Relaxed point defects in CsIO3 (R3m)

Each is one defect in a periodic cell, named by the atoms that it adds and removes. Nearby atoms may have rearranged, and its site needn't be the most stable one. Unless it was free, the lattice is the bulk crystal's, which may come from another functional.

One interstitial P atom (Cs10I10O30P, charge +4, atomic moments summing to 0.8 μB), loosely relaxed in r2SCAN:
51
Lattice="-3.3161 5.7436 8.1219 -9.9482 -1.9145 -2.7073 -3.3161 -9.5726 2.7073" pbc="T T T"
Cs -10.02 -5.921 0.019
O -6.694 -6.056 0.202
O -8.338 -3.084 0.176
O -11.138 -2.88 0.243
O -9.687 -0.546 0.315
O -11.81 -8.615 0.399
O -4.049 -3.499 0.469
O -3.433 -0.07 0.795
I -6.774 -7.654 1.065
I -9.731 -2.153 1.092
I -13.152 -7.745 1.26
I -3.251 -1.711 1.465
O -4.686 -1.632 2.507
Cs -9.878 -9.404 2.747
Cs -6.425 -4.069 2.708
Cs -13.198 -4.039 2.659
O -9.879 -4.108 2.8
O -8.475 -6.529 2.924
O -11.255 -6.55 3.014
O -12.801 -1.13 3.047
O -7.869 -1.008 3.015
O -3.161 -4.248 3.1
O -6.503 1.449 3.096
O -4.643 -6.621 3.197
I -9.847 -5.673 3.722
I -6.674 -0.098 4.037
Cs -9.991 -1.897 5.294
Cs -13.187 -7.553 5.362
Cs -6.541 -7.458 5.472
O -7.834 -4.47 5.451
O -11.981 -4.347 5.491
O -13.553 -2.075 5.722
O -6.439 -2.097 5.66
O -14.679 -4.679 5.752
O -5.104 -4.59 5.827
O -11.066 1.093 5.77
O -3.53 3.386 5.901
O -10.216 3.66 6.022
O -7.847 2.068 6.162
I -13.344 -3.714 6.499
I -6.545 -3.72 6.472
O -5.558 1.391 6.716
I -3.576 1.915 6.904
I -10.165 2.13 6.912
P -6.744 2.393 7.158
Cs -9.935 -5.288 7.261
O -6.049 3.744 7.288
O -8.745 -2.783 8.341
O -11.501 -2.675 8.351
Cs -6.782 -0.626 8.49
Cs -6.764 -3.749 10.694

One interstitial Ni atom (Cs10I10NiO30, charge +2, atomic moments summing to 1.9 μB), loosely relaxed in r2SCAN:
51
Lattice="-3.3161 5.7436 8.1219 -9.9482 -1.9145 -2.7073 -3.3161 -9.5726 2.7073" pbc="T T T"
Cs -9.953 -5.806 -0.067
O -11.361 -2.831 0.23
O -8.581 -2.785 0.239
O -11.878 -8.465 0.34
O -6.605 -6.033 0.29
O -10.004 -0.39 0.304
O -4.686 -2.647 0.452
O -3.355 -0.224 0.575
I -9.98 -2.011 1.094
I -6.698 -7.62 1.161
I -3.385 -1.78 1.445
Cs -9.997 -9.509 2.656
Cs -3.331 -9.535 2.689
Cs -13.237 -3.904 2.727
Cs -6.651 -3.875 2.678
O -8.554 -6.54 2.936
O -9.96 -4.137 2.937
O -12.408 -0.951 2.899
O -11.337 -6.557 2.984
O -3.295 -4.126 3
O -5.178 -0.875 2.989
O -7.986 -0.819 3.046
O -6.557 1.562 3.025
O -4.707 -6.522 3.054
I -9.937 -5.738 3.784
I -6.568 -0.043 3.849
I -3.309 -5.716 3.88
Cs -13.246 -7.677 5.34
Cs -9.951 -1.947 5.305
Cs -6.606 -7.537 5.375
O -7.936 -4.582 5.603
O -10.809 0.978 5.611
O -11.875 -4.561 5.65
O -5.162 -4.639 5.74
O -13.371 -2.23 5.727
O -6.531 -2.2 5.71
O -14.624 -4.727 5.787
O -9.858 3.553 5.852
O -3.399 3.554 5.852
O -5.179 1.438 6.209
O -8.077 1.467 6.25
I -6.573 -3.82 6.518
I -13.254 -3.83 6.568
I -9.839 1.988 6.728
I -3.467 1.966 6.7
Ni -6.695 2.219 7.305
Cs -9.908 -5.407 7.672
O -11.395 -2.653 8.404
Cs -6.636 -0.55 8.365
O -8.635 -2.752 8.491
O -5.458 3.053 8.457

One interstitial Ni atom (Cs10I10NiO30, charge +4, atomic moments summing to 1.8 μB), loosely relaxed in r2SCAN:
51
Lattice="-3.3161 5.7436 8.1219 -9.9482 -1.9145 -2.7073 -3.3161 -9.5726 2.7073" pbc="T T T"
Cs -9.918 -5.826 -0.106
O -11.418 -2.872 0.153
O -8.629 -2.821 0.15
O -11.882 -8.445 0.338
O -6.613 -6.06 0.259
O -2.136 -2.64 0.345
O -10.044 -0.413 0.268
O -4.59 -2.653 0.439
O -3.353 -0.192 0.639
I -10.015 -2.048 1.013
I -6.705 -7.65 1.115
I -3.372 -1.698 1.568
Cs -10.02 -9.526 2.628
Cs -6.683 -3.918 2.631
Cs -9.919 1.845 2.626
Cs -13.221 -3.934 2.747
O -12.679 -0.985 2.821
O -8.578 -6.587 2.881
O -9.979 -4.169 2.89
O -5.12 -1.002 2.858
O -11.384 -6.601 2.99
O -3.309 -4.093 2.99
O -7.932 -0.887 2.996
O -6.484 1.484 2.97
O -4.723 -6.508 3.078
I -9.951 -5.772 3.725
I -6.495 -0.13 3.76
I -3.312 -5.683 3.856
Cs -9.922 -1.976 5.275
Cs -6.611 -7.501 5.36
O -11.854 -4.564 5.606
O -7.906 -4.597 5.583
O -10.601 0.967 5.592
O -5.117 -4.676 5.713
O -13.386 -2.24 5.698
O -6.49 -2.211 5.667
O -14.61 -4.768 5.799
O -9.785 3.575 5.874
O -3.466 3.57 5.865
O -5.331 1.523 6.357
O -7.941 1.56 6.386
I -13.231 -3.841 6.526
I -6.528 -3.832 6.469
I -3.536 1.99 6.717
I -9.782 2.027 6.772
Ni -6.666 2.308 7.441
Cs -9.896 -5.455 7.607
Cs -6.644 -0.6 8.338
O -11.423 -2.696 8.404
O -8.649 -2.795 8.455
Cs -6.628 -3.78 10.777

One interstitial Ni atom (Cs10I10NiO30), loosely relaxed in r2SCAN:
51
Lattice="-3.3161 5.7436 8.1219 -9.9482 -1.9145 -2.7073 -3.3161 -9.5726 2.7073" pbc="T T T"
O -4.513 -2.976 -0.188
Cs -10.004 -5.685 -0.068
Cs -6.551 -0.017 0.033
Cs -0.086 -0.074 0.067
O -3.341 -0.244 0.211
O -11.843 -8.557 0.444
O -6.64 -6.016 0.429
O -11.199 -2.697 0.379
O -8.434 -2.646 0.4
O -9.878 -0.261 0.428
I -3.337 -1.879 1.115
I -6.719 -7.642 1.224
I -9.844 -1.879 1.249
I -13.219 -7.716 1.282
Cs -6.505 -3.775 2.677
Cs -3.297 1.859 2.686
O -12.289 -0.901 2.92
O -11.316 -6.527 3.015
O -8.542 -6.549 3.027
O -9.909 -4.128 3.017
O -3.279 -4.236 3.079
O -8.057 -0.758 3.092
O -5.267 -0.682 3.11
O -6.714 1.68 3.054
O -4.671 -6.631 3.183
I -9.927 -5.732 3.859
I -6.678 0.088 3.93
Cs -3.298 -1.916 5.311
Cs -13.289 -7.65 5.42
Cs -9.991 -1.875 5.361
O -7.926 -4.601 5.616
O -11.93 -4.542 5.646
O -10.984 1.038 5.645
O -9.816 3.524 5.749
O -14.68 -4.733 5.843
O -5.161 -4.636 5.781
O -13.432 -2.233 5.79
O -6.544 -2.212 5.78
O -3.441 3.53 5.76
O -8.224 1.197 5.919
O -5.082 1.221 5.88
I -13.297 -3.842 6.607
I -6.583 -3.839 6.564
I -3.524 1.948 6.636
I -9.778 1.957 6.65
Ni -6.639 1.94 6.839
Cs -9.951 -5.34 7.755
O -5.44 2.771 7.911
O -11.429 -2.612 8.428
O -8.657 -2.713 8.489
Cs -6.68 -0.458 8.464

One interstitial Ni atom (Cs10I10NiO30, charge -2), loosely relaxed in r2SCAN:
51
Lattice="-3.3161 5.7436 8.1219 -9.9482 -1.9145 -2.7073 -3.3161 -9.5726 2.7073" pbc="T T T"
Ni -4.675 -1.845 -0.542
O -5.112 -3.524 -0.055
Cs -9.893 -5.637 -0.011
O -6.511 -6.224 0.248
O -11.851 -8.525 0.477
O -8.525 -2.643 0.519
O -9.953 -0.273 0.513
O -11.276 -2.683 0.613
I -6.862 -7.933 0.953
I -2.945 -1.835 1.077
I -13.233 -7.728 1.35
I -9.889 -1.855 1.409
O -7.561 -9.639 1.794
Cs -6.453 -3.958 2.583
Cs -13.243 -3.801 2.699
Cs -3.272 1.824 2.664
Cs -10.2 -9.381 2.899
O -8.575 -6.492 3.105
O -11.335 -6.441 3.109
O -9.923 -4.066 3.105
O -7.923 -0.857 3.121
O -11.84 -0.726 3.074
O -6.607 1.557 3.059
O -4.67 -6.647 3.24
O -3.298 -4.232 3.199
O -5.161 -0.778 3.152
I -9.933 -5.663 3.954
I -6.573 -0.011 3.98
Cs -9.896 -1.842 5.359
O -11.199 1.703 5.376
Cs -13.22 -7.61 5.458
O -7.882 -4.607 5.637
O -11.847 -4.625 5.743
O -13.348 -2.281 5.7
O -8.598 0.958 5.65
O -3.294 3.557 5.659
O -5.147 -4.586 5.835
O -6.54 -2.191 5.791
O -4.64 1.164 5.791
O -14.597 -4.714 5.857
O -9.411 3.601 6.273
I -13.206 -3.818 6.644
I -6.582 -3.805 6.616
I -3.275 2.023 6.632
I -9.854 1.786 6.699
Cs -9.709 -5.818 7.783
O -11.495 -2.418 7.802
Cs -16.521 -5.702 8.115
Cs -6.648 -0.055 8.226
O -8.72 -2.983 8.274
O -4.784 2.948 8.343

One interstitial Ni atom (Cs10I10NiO30, charge -3, atomic moments summing to 1 μB), loosely relaxed in r2SCAN:
51
Lattice="-3.3161 5.7436 8.1219 -9.9482 -1.9145 -2.7073 -3.3161 -9.5726 2.7073" pbc="T T T"
Cs -9.719 -1.987 -2.542
Ni -4.984 -1.733 -0.835
Cs -10.263 -5.411 -0.266
O -5.162 -3.268 0
O -11.306 -2.6 0.399
O -8.595 -2.554 0.37
O -11.783 -8.522 0.546
O -9.924 -0.164 0.481
Cs -6.967 0.169 0.456
O -6.375 -6.124 0.679
I -3.268 -1.041 0.794
I -6.991 -7.838 0.929
I -13.192 -7.726 1.377
I -10.008 -1.779 1.372
Cs -13.146 -3.773 2.618
O -11.502 -0.958 2.646
Cs -6.492 -3.822 2.691
Cs -3.183 1.953 2.813
Cs -9.882 1.907 2.928
O -9.872 -4.191 3.11
O -8.583 -6.644 3.214
O -3.264 -4.241 3.188
O -6.592 1.556 3.221
O -4.612 -6.656 3.268
O -11.354 -6.52 3.272
O -5.299 -0.899 3.319
O -8.013 -0.776 3.336
I -13.113 -0.03 3.843
I -9.911 -5.737 4.035
I -6.6 -0.004 4.168
Cs -9.969 -1.936 5.245
Cs -6.071 3.663 5.189
O -4.404 0.999 5.518
O -3.007 3.427 5.545
O -13.372 -2.377 5.61
O -11.274 1.251 5.586
O -7.754 -4.556 5.712
O -11.739 -4.598 5.864
O -5.019 -4.463 5.894
O -14.5 -4.83 6.033
O -6.488 -2.112 6.018
O -8.626 0.764 5.985
O -9.682 3.359 6.126
I -13.143 -3.797 6.706
I -6.466 -3.777 6.726
I -9.97 1.633 6.855
O -11.574 -1.91 7.744
O -4.442 2.591 7.689
O -8.933 -2.938 8.207
Cs -6.537 0.182 8.298
O -11.46 -4.119 9.037

One interstitial Ni atom (Cs10I10NiO30, charge -1, atomic moments summing to 1 μB), loosely relaxed in r2SCAN:
51
Lattice="-3.3161 5.7436 8.1219 -9.9482 -1.9145 -2.7073 -3.3161 -9.5726 2.7073" pbc="T T T"
Ni -4.716 -1.881 -0.475
Cs -10.001 -5.641 0
O -5.046 -3.53 -0.019
O -11.879 -8.538 0.418
O -6.454 -6.14 0.385
O -8.493 -2.656 0.478
O -9.954 -0.294 0.498
O -11.252 -2.725 0.594
I -6.836 -7.831 0.984
I -2.999 -1.731 1.208
I -9.86 -1.885 1.373
O -7.622 -9.85 1.695
Cs -6.455 -3.929 2.637
Cs -13.228 -3.81 2.701
Cs -3.247 1.871 2.733
Cs -10.263 -9.333 2.857
O -6.613 1.559 3.037
O -8.568 -6.537 3.073
O -11.333 -6.425 3.093
O -9.868 -4.078 3.082
O -7.908 -0.868 3.084
O -5.137 -0.765 3.1
O -11.834 -0.745 3.125
O -4.709 -6.667 3.219
O -3.328 -4.245 3.168
I -9.909 -5.679 3.924
I -6.556 -0.019 3.935
I -3.311 -5.834 4.01
Cs -9.872 -1.894 5.331
O -11.232 1.652 5.402
Cs -13.212 -7.617 5.459
O -7.87 -4.615 5.647
O -13.328 -2.251 5.7
O -8.62 0.913 5.686
O -3.276 3.553 5.654
O -14.571 -4.705 5.842
O -11.812 -4.586 5.753
O -5.125 -4.617 5.828
O -6.512 -2.203 5.766
O -4.653 1.173 5.802
O -9.441 3.556 6.289
I -13.197 -3.797 6.629
I -6.551 -3.812 6.596
I -3.276 2.02 6.631
I -9.887 1.759 6.685
Cs -9.693 -5.83 7.74
O -11.482 -2.31 7.875
Cs -16.539 -5.696 8.092
Cs -6.592 -0.072 8.205
O -8.744 -2.937 8.315
O -4.891 3.105 8.417

One interstitial Ni atom (Cs10I10NiO30, charge +1, atomic moments summing to 1 μB), loosely relaxed in r2SCAN:
51
Lattice="-3.3161 5.7436 8.1219 -9.9482 -1.9145 -2.7073 -3.3161 -9.5726 2.7073" pbc="T T T"
Cs -9.94 -5.77 -0.061
O -6.622 -6.051 0.321
O -11.334 -2.766 0.28
O -8.562 -2.723 0.319
O -4.605 -2.738 0.313
O -9.986 -0.333 0.338
O -11.873 -8.515 0.367
O -3.328 -0.274 0.437
I -6.695 -7.647 1.174
I -9.969 -1.949 1.153
I -3.319 -1.856 1.293
Cs -9.967 -9.563 2.674
Cs -6.622 -3.843 2.653
O -12.249 -0.923 2.919
O -11.335 -6.553 2.991
O -8.556 -6.554 2.981
O -3.299 -4.183 3.01
O -9.945 -4.144 2.968
O -5.236 -0.797 3.031
O -6.634 1.605 3.027
O -4.701 -6.58 3.079
O -8.032 -0.794 3.058
I -9.942 -5.744 3.817
I -3.306 -5.763 3.902
I -6.628 0.006 3.876
Cs -13.259 -7.665 5.336
Cs -9.95 -1.939 5.323
Cs -6.631 -7.623 5.36
Cs -3.309 -1.963 5.368
O -11.89 -4.563 5.623
O -7.941 -4.611 5.599
O -10.943 0.992 5.593
O -5.173 -4.642 5.742
O -13.381 -2.234 5.725
O -6.56 -2.22 5.713
O -14.641 -4.727 5.771
O -9.859 3.528 5.757
O -3.367 3.542 5.785
O -8.186 1.325 6.066
O -5.055 1.348 6.071
I -6.589 -3.838 6.525
I -13.267 -3.841 6.554
I -9.826 1.953 6.639
I -3.417 1.96 6.656
Ni -6.627 2.116 7.112
Cs -9.935 -5.441 7.722
Cs -16.57 -5.748 8.11
Cs -6.653 -0.477 8.339
O -11.403 -2.665 8.422
O -5.34 3.016 8.434
O -8.639 -2.76 8.473

One interstitial Ni atom (Cs10I10NiO30, charge +3, atomic moments summing to 1 μB), loosely relaxed in r2SCAN:
51
Lattice="-3.3161 5.7436 8.1219 -9.9482 -1.9145 -2.7073 -3.3161 -9.5726 2.7073" pbc="T T T"
Cs -9.934 -5.862 -0.079
O -6.583 -6.037 0.245
O -11.395 -2.919 0.174
O -8.61 -2.859 0.165
O -11.877 -8.445 0.31
O -2.148 -2.676 0.348
O -10.033 -0.464 0.263
O -4.608 -2.655 0.446
O -3.334 -0.22 0.664
I -9.997 -2.086 1.036
I -6.69 -7.624 1.119
I -3.376 -1.731 1.585
Cs -10.005 -9.472 2.604
Cs -6.663 -3.946 2.654
Cs -13.223 -3.974 2.756
O -12.706 -1.01 2.811
O -8.552 -6.545 2.901
O -9.96 -4.142 2.887
O -5.125 -1.026 2.862
O -11.335 -6.566 2.967
O -4.703 -6.501 3.017
O -3.291 -4.101 2.952
O -7.933 -0.893 2.998
O -6.473 1.462 2.976
I -9.931 -5.737 3.75
I -3.308 -5.691 3.84
I -6.497 -0.145 3.776
Cs -13.236 -7.681 5.304
Cs -6.591 -7.477 5.338
Cs -9.941 -1.976 5.291
O -11.857 -4.554 5.621
O -7.939 -4.575 5.566
O -6.52 -2.197 5.64
O -10.621 0.96 5.591
O -5.167 -4.643 5.716
O -13.371 -2.233 5.681
O -14.599 -4.746 5.76
O -3.459 3.544 5.902
O -9.813 3.564 5.91
O -5.349 1.519 6.348
O -7.963 1.56 6.394
I -13.241 -3.829 6.535
I -6.577 -3.807 6.476
I -3.549 1.952 6.726
I -9.813 2.006 6.788
Ni -6.687 2.299 7.446
Cs -9.907 -5.428 7.634
Cs -6.631 -0.592 8.331
O -11.393 -2.651 8.369
O -8.637 -2.773 8.457
Cs -6.631 -3.752 10.766

One interstitial Ni atom (Cs10I10NiO30, charge -4), loosely relaxed in r2SCAN:
51
Lattice="-3.3161 5.7436 8.1219 -9.9482 -1.9145 -2.7073 -3.3161 -9.5726 2.7073" pbc="T T T"
Ni -4.306 -1.477 -0.279
O -5.269 -2.981 -0.167
Cs -9.752 -5.58 -0.094
Cs -0.123 -0.195 0.06
Cs -6.818 0.027 0.249
O -9.908 -0.277 0.514
O -11.843 -8.752 0.597
O -11.151 -2.777 0.615
O -8.484 -2.583 0.573
I -6.684 -7.778 1.1
I -13.226 -7.925 1.438
I -9.917 -1.821 1.524
I -3.022 -2.074 1.574
O -6.936 -9.381 2.34
Cs -13.21 -3.823 2.649
Cs -6.431 -3.823 2.554
Cs -3.274 1.53 2.553
O -11.54 -0.975 2.7
Cs -9.992 1.935 2.773
O -8.57 -6.501 3.137
O -6.6 1.636 3.122
O -4.657 -6.766 3.245
O -11.326 -6.579 3.215
O -10.011 -4.144 3.191
O -5.436 -0.854 3.215
O -3.209 -4.437 3.278
O -8.132 -0.631 3.307
I -9.941 -5.738 4.031
I -6.676 0.096 4.106
O -3.036 3.333 5.156
Cs -10.083 -1.749 5.424
O -4.432 0.899 5.381
O -11.294 1.314 5.505
O -8.001 -4.475 5.66
O -5.234 -4.403 5.678
O -8.55 1.224 5.66
O -9.906 3.654 5.748
O -11.969 -4.614 5.757
O -14.726 -4.69 5.889
O -13.433 -2.267 5.857
O -6.664 -2.074 5.935
I -3.241 1.933 6.336
I -6.639 -3.756 6.619
I -9.919 2.017 6.604
I -13.327 -3.864 6.71
O -4.582 2.789 7.268
Cs -9.781 -5.732 7.881
Cs -6.641 0.259 8.132
O -11.42 -2.616 8.207
O -8.6 -2.836 8.336
O -9.881 -0.397 8.28
